Relaxed structures from a DFT study of interstitial C near the interface of SiO2 on 4H-SiC(11-20)

They can include metastable forms and reference structures, such as a clean host or a free molecule. Learned potentials proposed many of the starting structures, and made any amorphous part.

A periodic cell (C81H4O57Si106, charge -2), relaxed in r2SCAN:
248
Lattice="10.6618 0 0 0 10.0772 0 0.455 0.5969 26.1351" pbc="T T T"
C 8.102 2.126 0.527
Si 2.802 0.165 0.62
C 2.793 2.086 0.621
C 4.548 7.081 0.639
Si 6.341 7.634 0.648
C 6.421 9.528 0.603
Si 8.122 0.222 0.703
Si 4.568 5.189 0.706
C 10.052 7.232 0.719
C 1.086 9.519 0.747
Si 0.997 2.633 0.763
Si 6.331 2.734 0.766
C 0.927 4.534 0.765
C 6.334 4.608 0.811
Si 9.919 5.364 0.774
Si 1.173 7.676 0.877
Si 9.018 2.733 2.134
Si 0.128 0.174 2.214
Si 5.456 0.154 2.153
Si 3.693 2.672 2.189
C 3.688 4.556 2.23
C 7.276 7.112 2.204
Si 3.725 7.714 2.235
Si 9.053 7.777 2.216
C 3.683 9.618 2.184
C 9.018 9.662 2.218
C 5.461 2.043 2.252
C 0.111 2.057 2.256
C 9.031 4.625 2.257
Si 1.915 5.164 2.273
Si 7.253 5.23 2.298
C 1.988 7.035 2.355
Si 2.815 0.165 3.739
C 2.803 2.058 3.737
C 8.139 2.088 3.714
C 1.04 9.608 3.745
C 6.37 9.616 3.711
Si 8.139 0.194 3.751
Si 1.021 2.678 3.782
Si 6.359 2.681 3.777
C 1.028 4.56 3.801
C 6.361 4.572 3.801
Si 4.589 5.199 3.771
Si 9.921 5.212 3.794
C 4.625 7.098 3.757
C 9.928 7.115 3.763
Si 1.049 7.718 3.811
Si 6.393 7.732 3.753
Si 0.153 0.162 5.296
Si 5.484 0.161 5.278
C 0.144 2.053 5.304
C 5.481 2.055 5.306
Si 3.702 2.677 5.287
Si 9.033 2.687 5.286
C 3.707 4.569 5.303
C 9.037 4.575 5.316
Si 1.932 5.197 5.324
Si 7.26 5.202 5.327
C 1.942 7.093 5.327
C 7.272 7.099 5.292
Si 3.72 7.718 5.299
Si 9.043 7.729 5.304
C 3.709 9.606 5.272
C 9.033 9.62 5.284
Si 2.827 0.157 6.824
Si 8.155 0.163 6.835
C 2.821 2.053 6.817
C 8.151 2.057 6.826
Si 1.043 2.675 6.842
C 1.049 4.565 6.849
Si 4.605 5.196 6.848
C 4.611 7.091 6.827
C 9.94 7.097 6.831
Si 6.385 7.718 6.837
C 1.048 9.605 6.824
C 6.379 9.606 6.814
Si 6.375 2.676 6.851
C 6.379 4.566 6.853
Si 9.936 5.199 6.851
Si 1.056 7.718 6.857
C 3.72 9.599 8.345
C 0.16 2.049 8.362
C 5.494 2.05 8.381
Si 3.717 2.671 8.367
Si 9.047 2.673 8.383
C 3.724 4.561 8.377
C 9.052 4.563 8.375
Si 1.948 5.193 8.389
Si 7.276 5.194 8.392
C 1.951 7.087 8.377
C 7.28 7.09 8.366
Si 3.727 7.712 8.376
Si 9.055 7.718 8.376
C 9.048 9.606 8.363
Si 0.166 10.234 8.377
Si 5.495 10.231 8.372
C 2.834 2.043 9.877
C 8.159 2.049 9.918
Si 1.055 2.666 9.91
Si 6.386 2.666 9.941
C 1.067 4.558 9.912
C 6.397 4.557 9.922
Si 4.621 5.187 9.93
Si 9.953 5.188 9.913
C 4.624 7.078 9.897
C 9.953 7.087 9.897
Si 1.07 7.712 9.922
Si 6.394 7.713 9.914
C 1.059 9.598 9.897
C 6.389 9.6 9.899
Si 2.839 10.223 9.902
Si 8.164 10.233 9.919
C 10.826 2.049 11.414
Si 3.722 2.654 11.429
C 9.071 4.554 11.436
C 1.971 7.067 11.439
C 7.296 7.084 11.441
Si 9.069 7.725 11.434
C 3.726 9.584 11.404
C 9.059 9.608 11.441
C 5.507 2.045 11.478
Si 9.06 2.657 11.477
C 3.746 4.545 11.46
Si 1.973 5.172 11.461
Si 7.292 5.187 11.464
Si 3.747 7.704 11.452
Si 5.495 10.224 11.462
Si 10.842 10.235 11.457
C 2.786 1.995 12.864
Si 9.998 5.192 12.943
C 9.979 7.084 12.949
C 8.175 2.054 13.047
Si 1.043 2.621 13.013
C 1.112 4.549 12.999
C 6.422 4.559 13.013
Si 4.634 5.165 13.035
C 4.631 7.052 12.984
Si 1.107 7.714 12.976
Si 6.395 7.731 12.975
C 1.069 9.57 12.963
C 6.396 9.612 12.981
Si 2.846 10.185 13
Si 8.161 10.235 13.005
Si 6.408 2.663 13.058
C 10.846 1.961 14.446
Si 3.609 2.529 14.397
Si 9.052 7.723 14.429
C 3.734 9.583 14.433
C 5.403 2.002 14.54
Si 9.204 2.67 14.541
C 9.102 4.596 14.463
Si 2.039 5.183 14.548
Si 7.336 5.252 14.497
C 2.02 7.072 14.543
C 7.322 7.12 14.53
Si 3.761 7.809 14.516
C 9.099 9.549 14.478
Si 5.413 10.176 14.55
Si 10.843 10.242 14.501
C 3.776 4.436 14.593
H 8.584 9.9 15.38
H 2.921 2.081 15.598
O 10.062 6.963 15.742
O 1.018 4.864 15.81
O 6.464 4.943 15.842
O 4.736 7.275 15.776
O 0.746 9.314 15.793
O 6.236 9.429 15.799
O 5.514 2.613 15.879
Si 10.097 5.187 15.873
Si 1.019 7.744 15.937
O 8.52 2.39 16.016
Si 5.029 4.194 16.02
Si 6.284 7.794 15.966
O 9.488 4.598 17.221
C 1.861 2.003 17.432
Si 9.027 3.01 17.438
O 1.361 7.271 17.427
O 6.914 7.377 17.407
O 4.475 4.5 17.496
O 2.031 0.897 17.598
O 10.075 2.157 18.304
O 7.929 2.972 18.61
Si 7.095 8.015 18.893
O 8.524 8.766 18.895
Si 1.573 7.791 18.951
O 3.136 8.184 19.019
Si 4.501 4.279 19.093
O 5.758 8.907 19.099
O 0.495 8.955 19.239
O 3.815 2.89 19.469
O 5.985 4.307 19.677
O 3.839 10.494 19.727
Si 9.004 2.243 19.758
O 3.619 5.438 19.795
Si 4.305 8.985 19.789
Si 9.708 9.288 19.893
O 1.326 6.609 20.037
O 9.408 0.718 20.222
O 7.163 7.014 20.154
Si 3.215 1.72 20.367
O 1.611 1.818 20.355
O 10.027 3.211 20.669
O 7.661 2.31 20.841
Si 2.39 5.667 20.82
Si 6.79 3.637 20.932
Si 0.817 2.921 21.236
O 1.673 4.313 21.294
O 4.404 8.499 21.327
O 9.701 8.538 21.336
O 7.708 4.848 21.489
Si 7.173 6.342 21.622
O 3.621 1.752 21.931
O 5.627 3.394 22.04
O 3.01 6.416 22.133
O 5.673 6.387 22.24
Si 4.351 7.291 22.389
O 8.146 7.05 22.709
Si 4.911 2.179 22.773
O 0.883 2.316 22.771
Si 9 8.413 22.767
O 5.865 0.907 22.988
O 7.988 9.603 23.147
Si 7.17 0.682 23.902
O 4.362 7.918 23.883
O 10.151 8.323 23.924
O 8.054 2.041 23.959
Si 0.827 3.14 24.143
O 10.024 3.823 24.094
O 4.455 2.709 24.219
O 2.21 4.01 24.328
O 7.573 4.576 24.444
Si 8.627 3.32 24.747
Si 3.593 3.649 25.162
O 7.436 7.431 25.45
Si 3.954 8.358 25.363
Si 10.313 8.991 25.376
O 6.471 10.473 25.376
O 4.309 5.075 25.528
Si 7.758 5.811 25.498
O 0.987 9.956 25.514
O 3.866 9.995 25.482
O 9.168 10.127 25.526
O 0.753 2.452 25.623
H 6.023 2.892 25.738
O 9.364 5.684 25.681
O 2.471 7.741 25.698
H 1.904 5.522 26.025

A periodic cell (C81H4O57Si106, charge -1, net moment 1 μB), relaxed in r2SCAN:
248
Lattice="10.6618 0 0 0 10.0772 0 0.455 0.5969 26.1351" pbc="T T T"
C 8.093 2.127 0.52
Si 2.793 0.167 0.621
C 2.788 2.089 0.614
C 4.542 7.084 0.642
C 6.411 9.53 0.604
Si 8.112 0.223 0.705
Si 4.561 5.192 0.707
C 10.043 7.233 0.728
Si 6.334 7.635 0.651
C 1.077 9.523 0.748
Si 0.993 2.643 0.777
Si 6.319 2.736 0.764
C 0.921 4.541 0.769
C 6.327 4.609 0.808
Si 9.911 5.365 0.777
Si 1.167 7.679 0.881
Si 9.009 2.74 2.136
Si 0.119 0.18 2.216
Si 5.444 0.159 2.154
C 5.452 2.048 2.248
Si 3.686 2.679 2.19
C 3.679 4.562 2.228
C 7.266 7.117 2.205
Si 3.716 7.72 2.24
Si 9.042 7.781 2.224
C 3.672 9.624 2.182
C 9.009 9.667 2.215
C 0.103 2.063 2.261
C 9.021 4.631 2.258
Si 1.907 5.172 2.279
Si 7.243 5.234 2.3
C 1.98 7.041 2.357
Si 2.802 0.174 3.739
Si 8.127 0.202 3.75
C 2.791 2.066 3.735
C 8.128 2.095 3.71
C 1.029 9.616 3.745
C 6.358 9.623 3.709
Si 1.01 2.688 3.787
Si 6.348 2.689 3.777
C 1.017 4.569 3.804
C 6.349 4.58 3.802
Si 4.579 5.207 3.774
Si 9.91 5.221 3.798
C 4.614 7.106 3.759
C 9.917 7.122 3.766
Si 1.038 7.727 3.813
Si 6.381 7.74 3.755
Si 0.139 0.173 5.295
Si 5.47 0.172 5.276
C 0.131 2.064 5.306
C 5.467 2.065 5.304
Si 3.69 2.689 5.287
Si 9.02 2.699 5.284
C 3.694 4.58 5.305
C 9.024 4.586 5.318
Si 1.92 5.209 5.328
Si 7.248 5.214 5.329
C 1.93 7.103 5.328
C 7.259 7.11 5.294
Si 3.707 7.729 5.301
Si 9.03 7.74 5.305
C 3.696 9.617 5.271
C 9.019 9.63 5.28
Si 2.811 0.17 6.821
Si 8.138 0.176 6.829
C 2.806 2.066 6.817
C 8.134 2.07 6.82
Si 1.028 2.689 6.842
Si 6.359 2.69 6.849
Si 4.591 5.211 6.85
C 4.597 7.104 6.829
C 9.925 7.109 6.832
Si 6.37 7.732 6.838
C 1.033 9.618 6.821
C 6.364 9.619 6.812
C 1.034 4.578 6.854
C 6.365 4.58 6.856
Si 9.921 5.213 6.855
Si 1.041 7.731 6.855
C 3.703 9.615 8.343
C 5.475 2.066 8.379
C 10.802 2.065 8.363
Si 3.699 2.689 8.365
Si 9.027 2.691 8.374
C 3.708 4.578 8.38
C 9.037 4.579 8.381
Si 1.934 5.21 8.393
Si 7.261 5.21 8.396
C 1.936 7.103 8.375
C 7.263 7.106 8.368
Si 3.712 7.728 8.376
Si 9.038 7.732 8.375
C 9.031 9.62 8.356
Si 0.147 10.248 8.367
Si 5.477 10.247 8.368
C 2.812 2.063 9.879
C 8.135 2.065 9.903
Si 1.037 2.688 9.902
Si 6.363 2.686 9.936
C 1.051 4.576 9.923
C 6.381 4.576 9.93
Si 4.607 5.209 9.931
Si 9.935 5.208 9.922
C 4.608 7.099 9.899
C 9.936 7.103 9.897
Si 1.052 7.728 9.914
Si 6.378 7.731 9.916
C 1.041 9.615 9.887
C 6.369 9.619 9.897
Si 2.82 10.241 9.895
Si 8.143 10.247 9.905
C 10.791 2.069 11.412
Si 3.7 2.682 11.426
Si 9.024 2.687 11.449
C 1.956 7.09 11.43
C 7.278 7.105 11.444
Si 9.053 7.732 11.437
C 3.704 9.608 11.4
C 9.038 9.62 11.423
Si 10.815 10.246 11.433
C 5.474 2.067 11.475
C 3.733 4.571 11.467
C 9.057 4.576 11.454
Si 1.962 5.202 11.467
Si 7.278 5.21 11.475
Si 3.733 7.726 11.453
Si 5.472 10.242 11.457
C 2.757 2.027 12.87
C 1.048 9.592 12.933
C 8.112 2.055 12.982
Si 1.039 2.684 12.951
Si 6.355 2.699 13.048
C 1.099 4.583 13.028
C 6.42 4.59 13.038
Si 4.627 5.203 13.039
Si 9.98 5.21 12.985
C 4.617 7.084 12.989
C 9.958 7.097 12.955
Si 1.085 7.728 12.96
Si 6.385 7.747 12.984
C 6.37 9.631 12.977
Si 2.83 10.211 12.992
Si 8.126 10.239 12.968
C 10.708 1.938 14.316
Si 3.563 2.574 14.414
C 3.718 9.628 14.428
C 9.068 9.584 14.43
C 5.354 2.04 14.547
Si 9.019 2.665 14.474
C 9.118 4.559 14.511
Si 7.352 5.284 14.544
C 2.005 7.144 14.519
C 7.32 7.149 14.54
Si 9.067 7.745 14.472
Si 3.746 7.853 14.518
Si 5.395 10.212 14.547
Si 10.818 10.184 14.463
C 3.747 4.487 14.588
Si 2.031 5.28 14.559
H 8.569 9.939 15.341
H 2.797 2.163 15.596
O 10.029 7.212 15.745
O 4.729 7.324 15.783
O 0.806 9.406 15.767
O 6.226 9.474 15.796
O 8.232 2.323 15.915
O 5.434 2.657 15.892
O 6.431 4.977 15.859
O 1.076 5.067 15.892
Si 0.932 7.782 15.902
Si 4.988 4.253 15.996
Si 6.284 7.837 15.963
Si 10.19 4.646 16.056
O 10.532 3.069 16.612
Si 9 3.015 17.188
O 9.003 4.697 17.244
O 1.413 7.362 17.379
O 6.928 7.456 17.418
O 4.432 4.551 17.484
O 2.048 1.141 17.56
C 0.947 1.043 17.783
O 8.68 2.294 18.552
Si 1.673 7.694 18.921
Si 7.146 8.049 18.904
Si 4.565 4.206 19.042
O 3.245 8.053 19.047
O 8.581 8.815 18.968
O 5.834 8.964 19.173
O 3.822 2.836 19.382
O 0.606 8.834 19.366
O 6.12 4.058 19.479
O 3.776 10.424 19.634
Si 4.351 8.957 19.798
O 3.834 5.34 19.931
O 1.44 6.422 19.903
Si 9.81 9.181 19.968
Si 9.052 2.097 20.103
O 7.201 6.999 20.136
O 9.677 0.656 20.343
Si 3.243 1.671 20.301
O 1.638 1.808 20.337
O 10.12 3.166 20.684
Si 2.506 5.614 20.817
O 7.639 2.286 20.851
Si 6.751 3.629 20.912
Si 0.928 2.894 21.292
O 1.774 4.271 21.323
O 7.67 4.831 21.441
O 9.709 8.437 21.39
O 4.437 8.549 21.359
Si 7.164 6.346 21.612
O 3.656 1.683 21.862
O 5.562 3.389 21.957
O 3.009 6.464 22.109
O 5.659 6.385 22.203
Si 4.359 7.32 22.398
O 8.119 7.01 22.734
Si 4.894 2.164 22.752
O 0.93 2.286 22.804
Si 8.982 8.369 22.817
O 5.898 0.937 22.97
O 7.984 9.594 23.127
Si 7.184 0.678 23.914
O 8.072 2.038 23.937
O 4.378 7.915 23.896
O 10.131 8.292 23.961
O 10.021 3.804 24.061
O 4.423 2.728 24.17
Si 0.828 3.141 24.169
O 2.2 4.023 24.332
O 7.575 4.572 24.436
Si 8.629 3.318 24.755
Si 3.588 3.655 25.163
Si 3.949 8.363 25.374
Si 10.3 8.991 25.401
O 6.466 10.477 25.369
O 4.312 5.077 25.519
Si 7.755 5.808 25.501
O 7.436 7.43 25.45
O 0.966 9.965 25.517
O 3.861 10.001 25.477
O 9.146 10.126 25.517
O 0.738 2.461 25.64
H 6.012 2.897 25.731
O 9.364 5.67 25.676
O 2.462 7.75 25.695
H 1.9 5.53 26.031

A periodic cell (C81H4O57Si106, charge +1, net moment 1 μB), relaxed in HSE06:
248
Lattice="10.6618 0 0 0 10.0772 0 0.455 0.5969 26.1351" pbc="T T T"
C 8.095 2.117 0.546
Si 2.788 0.155 0.641
C 2.804 2.077 0.62
C 6.406 9.523 0.614
Si 8.108 0.212 0.728
Si 4.564 5.185 0.734
C 4.54 7.075 0.666
Si 6.333 7.623 0.672
Si 1.007 2.638 0.795
Si 6.321 2.728 0.784
C 0.925 4.533 0.801
C 6.328 4.598 0.839
Si 9.914 5.355 0.806
C 10.041 7.223 0.756
C 1.069 9.515 0.766
Si 1.165 7.671 0.908
Si 5.441 0.149 2.165
Si 0.117 0.172 2.236
Si 3.688 2.668 2.202
Si 9.01 2.731 2.152
C 7.263 7.11 2.231
Si 9.039 7.773 2.244
C 3.668 9.616 2.207
C 9.006 9.659 2.241
C 5.452 2.037 2.27
C 0.105 2.055 2.282
C 3.677 4.552 2.254
C 9.019 4.622 2.286
Si 1.906 5.163 2.302
Si 7.243 5.227 2.323
Si 3.713 7.712 2.257
C 1.979 7.032 2.387
C 8.125 2.089 3.732
C 6.351 9.617 3.73
Si 2.795 0.167 3.755
Si 8.12 0.197 3.765
C 2.787 2.059 3.754
Si 1.006 2.681 3.804
Si 6.344 2.683 3.789
C 1.012 4.562 3.831
C 6.343 4.573 3.825
Si 4.574 5.201 3.788
Si 9.907 5.215 3.815
C 4.609 7.1 3.782
C 9.912 7.116 3.791
Si 1.031 7.721 3.831
Si 6.375 7.734 3.769
C 1.023 9.61 3.773
Si 0.129 0.169 5.311
Si 5.46 0.168 5.284
C 0.123 2.059 5.335
C 5.459 2.06 5.323
Si 3.682 2.684 5.295
Si 9.013 2.694 5.295
C 3.685 4.574 5.324
C 9.016 4.581 5.339
Si 1.912 5.204 5.342
Si 7.241 5.21 5.338
C 7.252 7.105 5.314
Si 3.698 7.724 5.309
Si 9.021 7.735 5.317
C 3.686 9.613 5.298
C 9.011 9.626 5.305
C 1.922 7.099 5.355
Si 2.798 0.168 6.834
Si 8.126 0.174 6.837
C 2.794 2.062 6.838
C 8.124 2.068 6.842
C 4.586 7.101 6.844
Si 6.359 7.729 6.839
C 6.351 9.617 6.832
Si 1.018 2.687 6.861
Si 6.349 2.688 6.852
C 1.022 4.575 6.877
C 6.353 4.577 6.87
Si 4.58 5.207 6.851
Si 9.911 5.212 6.859
C 9.915 7.107 6.855
Si 1.029 7.728 6.868
C 1.021 9.617 6.853
C 5.461 2.064 8.395
C 10.789 2.066 8.408
Si 3.685 2.686 8.367
Si 9.014 2.692 8.379
C 3.692 4.575 8.392
C 9.023 4.58 8.393
Si 1.919 5.209 8.398
Si 7.248 5.211 8.389
C 1.923 7.104 8.401
C 7.253 7.105 8.379
Si 3.698 7.725 8.37
Si 9.026 7.731 8.379
C 3.687 9.613 8.376
C 9.016 9.62 8.38
Si 5.462 10.247 8.369
Si 10.792 10.25 8.384
C 2.793 2.058 9.901
C 8.123 2.067 9.925
Si 1.022 2.693 9.934
Si 6.348 2.69 9.928
C 1.032 4.579 9.942
C 6.363 4.577 9.932
Si 4.589 5.205 9.918
Si 9.92 5.213 9.91
C 4.595 7.098 9.898
C 9.927 7.107 9.915
Si 1.036 7.73 9.924
Si 6.369 7.729 9.904
C 1.018 9.622 9.93
C 6.35 9.619 9.913
Si 2.796 10.242 9.907
Si 8.125 10.25 9.906
Si 3.681 2.68 11.418
Si 9.011 2.699 11.447
C 9.037 4.583 11.449
C 7.285 7.108 11.437
Si 3.712 7.711 11.421
Si 9.053 7.739 11.44
C 3.685 9.601 11.45
C 9.012 9.627 11.448
Si 5.449 10.252 11.442
C 5.457 2.068 11.48
C 10.779 2.08 11.505
C 3.7 4.562 11.461
Si 1.936 5.21 11.465
Si 7.259 5.213 11.451
C 1.934 7.104 11.462
Si 10.786 10.257 11.457
C 2.747 2.028 12.904
Si 9.953 5.238 12.946
C 4.656 7.035 12.897
Si 6.389 7.744 12.942
C 8.115 2.058 12.999
Si 1.047 2.723 13.009
Si 6.348 2.692 13.026
C 1.08 4.611 13.046
C 6.382 4.574 13.011
Si 4.601 5.16 12.997
C 9.96 7.119 12.989
Si 1.081 7.736 13.006
C 1.009 9.626 13.005
C 6.312 9.634 12.979
Si 2.783 10.224 12.978
Si 8.088 10.237 12.968
Si 3.61 2.593 14.404
Si 8.982 2.764 14.442
Si 3.866 7.674 14.395
C 5.389 2.041 14.549
C 9.035 4.626 14.465
Si 7.275 5.316 14.478
C 2.073 7.187 14.54
C 7.268 7.174 14.497
Si 9.023 7.717 14.496
C 3.717 9.517 14.482
C 8.99 9.58 14.456
Si 10.708 10.179 14.493
C 10.753 2.054 14.611
C 3.73 4.491 14.594
Si 1.993 5.307 14.595
Si 5.452 10.219 14.564
H 8.492 9.935 15.365
H 2.973 2.033 15.604
O 4.767 7.268 15.729
O 5.492 2.684 15.848
O 0.923 4.958 15.805
O 6.444 5.003 15.847
O 9.737 6.957 15.814
O 3.054 9.476 15.786
O 6.208 9.474 15.821
O 8.365 2.392 15.95
Si 10.001 5.356 15.875
O 0.568 9.46 15.854
C 0.403 2.322 16.009
Si 5.003 4.269 15.995
Si 6.298 7.831 15.974
Si 1.795 8.394 15.962
O 1.256 2.142 16.808
Si 9.324 2.97 17.104
O 9.489 4.564 17.223
O 1.658 7.592 17.339
O 4.408 4.569 17.447
O 6.944 7.5 17.425
O 9.252 2.22 18.46
Si 1.729 7.761 18.947
Si 7.153 8.111 18.929
Si 4.565 4.23 19.015
O 8.593 8.866 18.991
O 3.3 8.024 19.209
O 5.843 9.034 19.162
O 3.924 2.803 19.301
O 0.612 8.867 19.339
O 6.131 4.174 19.403
O 3.693 10.423 19.585
O 1.418 6.423 19.803
O 3.791 5.318 19.895
Si 4.385 9.019 19.858
Si 9.833 9.187 20.006
Si 9.205 2.114 20.087
O 7.195 7.045 20.131
Si 3.268 1.709 20.26
O 1.676 1.948 20.283
O 9.731 0.658 20.415
O 7.689 2.362 20.522
O 10.155 3.205 20.776
Si 6.796 3.674 20.799
Si 2.49 5.681 20.782
Si 0.99 2.965 21.334
O 1.774 4.371 21.372
O 7.684 4.868 21.387
O 9.731 8.424 21.409
O 4.545 8.67 21.421
Si 7.156 6.371 21.604
O 3.709 1.711 21.807
O 5.656 3.338 21.86
O 3.007 6.607 22.005
O 5.642 6.408 22.167
Si 4.377 7.388 22.394
Si 4.941 2.185 22.719
O 8.103 7.03 22.727
O 1.014 2.317 22.82
Si 8.988 8.372 22.837
O 5.92 0.954 22.992
O 7.998 9.602 23.141
Si 7.198 0.678 23.944
O 4.365 7.9 23.916
O 8.086 2.034 23.963
O 10.127 8.286 23.985
O 4.448 2.808 24.105
O 10.034 3.778 24.076
Si 0.85 3.146 24.198
O 2.206 4.04 24.381
O 7.588 4.561 24.468
Si 8.643 3.311 24.783
Si 3.61 3.657 25.168
Si 3.943 8.351 25.397
Si 10.296 8.981 25.427
O 6.479 10.473 25.395
Si 7.763 5.79 25.536
O 7.441 7.409 25.484
O 3.861 9.987 25.506
O 9.141 10.111 25.546
O 4.321 5.073 25.552
O 0.958 9.956 25.559
O 0.752 2.456 25.662
O 9.37 5.643 25.71
O 2.459 7.743 25.726
H 6.006 2.889 25.752
H 1.903 5.526 26.064

A periodic cell (C81H4O57Si106), relaxed in HSE06:
248
Lattice="10.6618 0 0 0 10.0772 0 0.455 0.5969 26.1351" pbc="T T T"
C 8.089 2.109 0.563
C 6.405 9.513 0.638
Si 2.787 0.149 0.662
Si 8.108 0.204 0.745
C 2.788 2.071 0.658
Si 4.563 5.172 0.74
C 4.54 7.064 0.663
Si 6.335 7.612 0.678
Si 0.997 2.631 0.824
Si 6.317 2.72 0.802
C 0.925 4.527 0.818
Si 9.916 5.348 0.818
C 10.042 7.217 0.752
C 1.069 9.507 0.78
C 6.329 4.59 0.854
Si 1.165 7.664 0.915
Si 5.446 0.138 2.187
Si 3.687 2.66 2.225
Si 9.009 2.722 2.171
C 7.269 7.1 2.235
Si 9.045 7.765 2.249
C 3.674 9.606 2.218
Si 0.12 0.163 2.251
C 0.102 2.046 2.306
C 5.452 2.027 2.285
C 3.682 4.544 2.264
C 9.024 4.614 2.296
Si 1.911 5.155 2.316
Si 7.248 5.218 2.337
Si 3.719 7.702 2.264
C 9.01 9.65 2.252
C 1.984 7.024 2.39
C 8.131 2.079 3.747
C 6.361 9.607 3.742
Si 2.805 0.157 3.769
Si 8.13 0.186 3.78
C 2.794 2.049 3.773
Si 1.014 2.671 3.825
Si 6.351 2.672 3.806
C 1.022 4.552 3.842
C 6.353 4.563 3.835
Si 4.584 5.192 3.8
Si 9.917 5.205 3.826
C 4.619 7.09 3.785
C 9.922 7.106 3.792
Si 1.042 7.712 3.841
Si 6.385 7.724 3.779
C 1.033 9.6 3.781
Si 0.144 0.158 5.324
Si 5.475 0.157 5.3
C 5.472 2.049 5.336
Si 3.695 2.673 5.315
Si 9.026 2.683 5.313
C 3.7 4.564 5.334
C 9.03 4.57 5.346
C 7.267 7.094 5.318
Si 3.713 7.714 5.321
Si 9.036 7.725 5.325
C 3.702 9.602 5.301
C 9.026 9.615 5.311
C 0.136 2.048 5.351
Si 1.928 5.193 5.355
Si 7.255 5.199 5.351
C 1.937 7.088 5.358
Si 2.819 0.157 6.844
C 6.372 9.606 6.837
Si 8.146 0.163 6.851
C 2.813 2.051 6.851
C 8.144 2.056 6.856
Si 1.037 2.675 6.881
Si 6.368 2.676 6.87
C 1.042 4.563 6.884
C 6.373 4.565 6.878
Si 4.6 5.196 6.866
Si 9.931 5.199 6.869
C 4.606 7.09 6.851
C 9.935 7.095 6.853
Si 1.05 7.717 6.877
Si 6.378 7.718 6.852
C 1.041 9.604 6.855
C 0.154 2.051 8.421
C 5.487 2.052 8.406
Si 3.711 2.675 8.387
Si 9.041 2.677 8.399
C 3.718 4.564 8.402
C 9.046 4.565 8.396
Si 1.945 5.194 8.409
Si 7.271 5.198 8.403
C 1.947 7.088 8.401
C 7.276 7.092 8.383
Si 3.722 7.715 8.388
Si 9.048 7.72 8.382
C 3.713 9.602 8.368
C 9.042 9.608 8.381
Si 0.157 10.235 8.394
Si 5.487 10.235 8.382
C 2.829 2.049 9.913
C 8.156 2.054 9.942
Si 6.38 2.675 9.948
C 1.061 4.56 9.945
C 6.392 4.564 9.938
Si 4.618 5.196 9.937
Si 9.95 5.196 9.915
C 4.621 7.086 9.914
C 9.952 7.091 9.906
Si 1.067 7.715 9.93
Si 6.39 7.72 9.916
C 1.054 9.604 9.92
C 6.382 9.608 9.913
Si 2.834 10.23 9.912
Si 8.155 10.238 9.917
Si 1.056 2.672 9.959
Si 3.72 2.668 11.447
C 9.068 4.565 11.443
C 7.296 7.096 11.447
Si 9.065 7.731 11.422
C 3.717 9.599 11.42
C 9.055 9.615 11.441
C 5.504 2.057 11.495
C 10.822 2.052 11.518
Si 9.058 2.677 11.475
C 3.743 4.556 11.477
Si 1.976 5.179 11.472
Si 7.288 5.202 11.461
C 1.971 7.074 11.454
Si 3.748 7.716 11.456
Si 5.486 10.235 11.459
Si 10.834 10.232 11.459
C 2.789 2.01 12.916
Si 9.995 5.21 12.929
C 9.984 7.096 12.944
C 8.192 2.061 13.044
Si 6.41 2.684 13.045
C 1.109 4.557 13.034
C 6.421 4.576 13.015
Si 4.635 5.193 13.028
C 4.636 7.073 12.987
Si 1.112 7.716 12.973
Si 6.391 7.752 12.962
C 1.067 9.585 12.973
C 6.389 9.632 12.978
Si 2.86 10.197 13.013
Si 8.143 10.239 12.973
Si 1.075 2.655 13.069
Si 3.683 2.569 14.402
Si 9.037 7.742 14.393
C 3.742 9.605 14.443
C 9.074 9.568 14.449
C 5.461 2.033 14.536
Si 9.083 2.73 14.53
C 9.09 4.627 14.452
Si 7.314 5.296 14.485
C 2.033 7.091 14.539
C 7.319 7.153 14.519
Si 3.782 7.833 14.514
Si 10.822 10.143 14.488
Si 5.42 10.205 14.544
C 3.788 4.477 14.586
Si 2.049 5.216 14.554
C 10.83 1.973 14.696
H 8.558 9.91 15.354
H 3.141 2.156 15.672
O 10.054 7.008 15.715
O 5.581 2.671 15.836
O 0.976 4.9 15.797
O 6.463 5.011 15.846
Si 10.064 5.293 15.842
O 4.75 7.312 15.779
O 0.688 9.276 15.797
O 6.254 9.467 15.788
Si 1.031 7.725 15.931
O 8.37 2.505 16.008
Si 5.044 4.232 15.997
Si 6.292 7.837 15.958
C 0.714 2.009 16.135
O 1.67 1.392 16.491
O 10.686 2.644 17.092
O 9.338 4.807 17.193
Si 9.158 3.178 17.254
O 1.366 7.232 17.407
O 6.947 7.447 17.392
O 4.48 4.512 17.474
O 8.582 2.801 18.663
Si 1.618 7.675 18.948
Si 7.099 8.025 18.897
Si 4.524 4.177 19.044
O 3.185 8.038 19.021
O 8.524 8.79 18.974
O 5.769 8.912 19.144
O 3.752 2.816 19.327
O 0.534 8.829 19.27
O 6.05 4.026 19.545
O 3.702 10.406 19.562
Si 4.286 8.947 19.774
O 9.651 0.79 19.923
O 3.762 5.329 19.876
Si 9.772 9.278 19.888
O 1.394 6.452 19.983
Si 9.014 2.229 20.106
O 7.163 6.936 20.078
Si 3.198 1.651 20.261
O 1.598 1.802 20.352
O 10.102 3.162 20.839
Si 2.49 5.607 20.837
O 7.614 2.276 20.899
Si 6.709 3.617 20.968
O 1.775 4.263 21.343
O 4.365 8.56 21.338
Si 0.939 2.88 21.352
O 9.72 8.77 21.408
O 7.633 4.83 21.46
Si 7.181 6.364 21.587
O 3.68 1.657 21.801
O 5.544 3.39 22.034
O 3.05 6.433 22.114
O 5.705 6.483 22.225
Si 4.357 7.349 22.405
O 8.232 7.059 22.587
Si 4.853 2.143 22.773
Si 8.998 8.456 22.807
O 0.989 2.279 22.862
O 5.861 0.93 23.027
O 7.923 9.578 23.204
O 4.342 7.936 23.903
Si 7.143 0.68 23.974
O 8.043 2.026 23.992
O 10.133 8.333 23.96
O 10.014 3.757 24.094
O 4.335 2.686 24.181
Si 0.831 3.13 24.223
O 2.176 4.042 24.407
O 7.582 4.56 24.481
Si 8.623 3.298 24.801
Si 3.572 3.639 25.204
Si 3.938 8.352 25.399
Si 10.299 8.985 25.425
O 6.452 10.479 25.435
O 7.442 7.397 25.485
O 3.853 9.985 25.522
O 4.323 5.044 25.557
Si 7.765 5.781 25.554
O 0.962 9.956 25.57
O 9.142 10.11 25.561
O 0.739 2.451 25.692
O 9.372 5.634 25.721
O 2.458 7.736 25.73
H 6.002 2.894 25.764
H 1.902 5.514 26.078
